Relaxed structures: Pnma Sr3SiO(100) on R-3m LaSb5O12(10-14)

1 cell of Sr3SiO(100) on 1 of LaSb5O12(10-14), with [001] along [1-210]; the film is strained by +2.3% and −0.2% in the plane and −0.5% along its normal. The learned potential PET-MAD placed the film on the substrate, for up to three pairs of terminations. DFT then relaxed up to 6 Å on each side of the interface, with the rest of the substrate held and the rest of the film rigid, and the same atoms of each slab alone.

The interface (6 La, 86 O, 30 Sb, 14 Si and 42 Sr atoms), relaxed in r2SCAN+rVV10:
178
Lattice="7.285 0 0 0 10.0328 0 0 0 60.48" pbc="T T F"
O 6.77 6.853 7.237
Sb 1.395 6.345 7.521
O 0.045 0.133 8.138
Sb 0.007 2.056 8.206
O 6.149 7.578 8.322
O 1.693 7.929 8.571
O 1.347 5.138 9.109
Sb 0.101 8.704 9.436
O 1.456 2.24 9.512
O 5.78 2.18 9.468
O 5.606 5.07 9.507
La 3.761 3.837 9.717
O 3.626 1.197 10.471
Sb 7.187 5.265 10.616
O 5.926 9.453 10.607
O 1.364 9.505 10.744
O 0.037 7.252 10.822
Sb 5.441 1.246 11.206
Sb 1.82 1.316 11.245
O 3.579 5.37 11.611
Sb 3.642 7.369 11.612
O 4.994 3.119 11.795
O 2.269 3.16 11.797
O 7.256 1.448 11.958
O 5.054 0.375 12.943
O 5.095 7.429 12.943
La 0.008 8.916 12.924
O 2.187 0.461 13.001
Sb 3.637 3.921 12.994
O 2.218 7.477 12.971
O 0 6.421 13.943
O 2.272 4.724 14.146
O 5.013 4.724 14.146
O 3.642 2.501 14.349
Sb 3.642 0.519 14.35
Sb 1.821 6.568 14.692
Sb 5.464 6.568 14.692
O 0 0.602 15.034
Sb 0 2.583 15.033
O 1.371 8.411 15.237
O 5.914 8.411 15.237
O 3.642 6.715 15.44
O 1.438 2.691 16.392
O 5.847 2.691 16.392
La 3.642 4.196 16.411
O 1.438 5.702 16.429
O 5.847 5.702 16.429
Sb 0 9.213 16.411
O 3.642 1.678 17.381
O 1.371 10.014 17.585
O 5.914 10.014 17.585
Sb 0 5.809 17.788
O 0 7.791 17.787
Sb 1.821 1.825 18.13
Sb 5.464 1.825 18.13
O 3.642 5.891 18.473
Sb 3.642 7.873 18.471
O 2.272 3.668 18.675
O 5.013 3.668 18.675
O 0 1.972 18.878
Sb 3.642 4.47 19.849
O 2.204 7.98 19.83
O 5.081 7.98 19.83
La 0 9.486 19.849
O 2.204 0.959 19.868
O 5.081 0.959 19.868
O 0 6.968 20.819
O 2.272 5.271 21.023
O 5.013 5.271 21.023
Sb 3.642 1.066 21.227
O 3.642 3.048 21.225
Sb 1.821 7.114 21.568
Sb 5.464 7.114 21.568
O 0 1.149 21.911
Sb 0 3.13 21.909
O 1.371 8.958 22.113
O 5.914 8.958 22.113
O 3.642 7.261 22.317
O 1.448 3.21 23.258
O 5.875 3.232 23.316
La 3.651 4.769 23.342
O 1.432 6.207 23.289
O 5.851 6.242 23.303
Sb 0.006 9.767 23.256
O 3.66 2.197 24.299
O 1.364 0.54 24.451
O 5.976 0.536 24.479
Sb 0.005 6.354 24.634
O 0.084 8.316 24.587
Sb 1.829 2.356 25
Sb 5.468 2.357 25.061
O 3.661 6.436 25.396
O 2.252 4.172 25.591
Sb 3.749 8.442 25.569
O 5.015 4.19 25.653
O 0.005 2.582 25.8
O 5.441 8.287 26.647
La 0.092 9.782 26.58
O 5.099 1.431 26.785
O 2.081 1.561 26.82
Sb 3.633 5.055 26.81
O 2.169 8.655 26.776
O 2.139 5.757 27.758
Sr 0.691 3.952 27.991
Sb 3.605 1.508 28.108
O 3.524 3.492 28.1
O 4.987 5.759 28.071
Sb 5.683 7.55 28.835
O 4.278 8.878 28.931
Sr 2.146 7.73 29.034
Sr 4.301 4.598 30.226
O 4.819 7.027 30.699
Sr 4.926 0.023 30.911
O 4.615 2.365 31.024
Si 0.844 9.859 31.007
Si 1.128 4.894 31.159
Sr 2.61 2.206 32.27
Sr 6.554 7.048 32.454
Sr 2.964 7.343 32.463
Sr 6.388 2.681 32.557
Sr 0.709 9.843 34.248
O 1.142 7.321 34.316
Si 4.74 9.809 34.293
O 1.082 2.335 34.366
Sr 1.425 4.821 34.397
Si 4.729 4.886 34.495
Sr 3.063 2.02 35.874
Sr 3.063 7.636 35.871
Sr 6.707 2.617 36.219
Sr 6.704 7.039 36.215
Si 1.063 9.845 37.707
O 4.703 2.322 37.812
Sr 4.276 4.828 37.772
O 4.705 7.335 37.814
Si 1.059 4.829 37.919
Sr 5.132 9.845 37.854
Sr 2.703 2.023 39.411
Sr 2.703 7.633 39.406
Sr 6.344 2.621 39.755
Sr 6.347 7.035 39.75
Si 4.702 9.845 41.243
Sr 1.49 4.828 41.311
O 1.06 7.338 41.348
O 1.063 2.319 41.35
Sr 0.633 9.844 41.387
Si 4.705 4.829 41.455
Sr 3.063 2.02 42.946
Sr 3.063 7.636 42.943
Sr 6.707 2.617 43.291
Sr 6.704 7.039 43.287
Sr 4.276 4.828 44.844
Si 1.063 9.845 44.779
O 4.703 2.322 44.884
O 4.705 7.335 44.886
Sr 5.132 9.845 44.926
Si 1.059 4.829 44.991
Sr 2.703 2.023 46.484
Sr 2.703 7.633 46.479
Sr 6.344 2.621 46.827
Sr 6.347 7.035 46.823
Si 4.744 9.847 48.255
O 1.049 2.309 48.391
Sr 1.424 4.829 48.412
O 1.05 7.347 48.389
Sr 0.634 9.845 48.399
Si 4.75 4.829 48.52
Sr 3.135 2.051 49.882
Sr 3.135 7.606 49.879
Sr 6.774 2.509 50.507
Sr 6.773 7.148 50.506
Si 1.151 9.844 51.676
Si 1.324 4.829 51.784
Sr 4.553 4.83 51.849
O 4.493 2.253 51.924
O 4.493 7.401 51.921
Sr 5.102 9.846 52.104
Sr 2.398 2.236 53.219
Sr 2.399 7.421 53.217

The strained slab of Pnma Sr3SiO(100) alone (14 O, 14 Si and 42 Sr atoms), relaxed in r2SCAN+rVV10:
70
Lattice="7.285 0 0 0 10.0328 0 0 0 38.4" pbc="T T F"
Sr 7.085 2.377 7.312
Sr 7.085 7.266 7.311
Sr 4.414 4.821 8.548
O 4.993 2.369 8.623
O 4.993 7.274 8.622
Sr 4.887 9.838 8.703
Si 1.011 4.821 8.841
Si 0.856 9.838 8.78
Sr 2.712 2.132 10.059
Sr 2.711 7.51 10.058
Sr 6.343 2.549 10.655
Sr 6.343 7.094 10.653
Si 4.724 9.838 12.012
O 1.142 7.321 12.149
Sr 0.774 9.838 12.143
O 1.143 2.322 12.15
Sr 1.522 4.821 12.15
Si 4.712 4.822 12.236
Sr 3.122 2.013 13.725
Sr 3.122 7.63 13.722
Sr 6.766 2.61 14.07
Sr 6.762 7.032 14.066
Sr 4.335 4.821 15.623
Si 1.122 9.838 15.558
O 4.762 2.315 15.663
O 4.764 7.329 15.665
Sr 5.191 9.838 15.705
Si 1.118 4.822 15.771
Sr 2.762 2.016 17.263
Sr 2.762 7.627 17.258
Sr 6.403 2.614 17.607
Sr 6.406 7.028 17.602
Si 4.761 9.838 19.094
O 1.122 2.313 19.202
Sr 1.549 4.822 19.163
O 1.119 7.331 19.2
Sr 0.692 9.838 19.238
Si 4.764 4.822 19.307
Sr 3.122 2.013 20.798
Sr 3.122 7.63 20.795
Sr 6.766 2.61 21.143
Sr 6.762 7.032 21.138
Si 1.122 9.838 22.631
O 4.762 2.315 22.736
Sr 4.335 4.821 22.696
O 4.764 7.329 22.737
Si 1.118 4.822 22.843
Sr 5.191 9.838 22.777
Sr 2.762 2.016 24.335
Sr 2.762 7.627 24.33
Sr 6.403 2.614 24.679
Sr 6.406 7.028 24.674
Si 4.803 9.84 26.107
O 1.108 2.303 26.243
O 1.109 7.34 26.241
Sr 0.694 9.838 26.25
Sr 1.483 4.823 26.264
Si 4.809 4.822 26.372
Sr 3.194 2.045 27.733
Sr 3.194 7.599 27.73
Sr 6.833 2.502 28.358
Sr 6.832 7.141 28.358
Si 1.21 9.837 29.527
Si 1.383 4.822 29.635
Sr 4.612 4.824 29.7
O 4.552 2.246 29.775
O 4.552 7.394 29.773
Sr 5.161 9.839 29.956
Sr 2.457 2.229 31.07
Sr 2.458 7.415 31.068
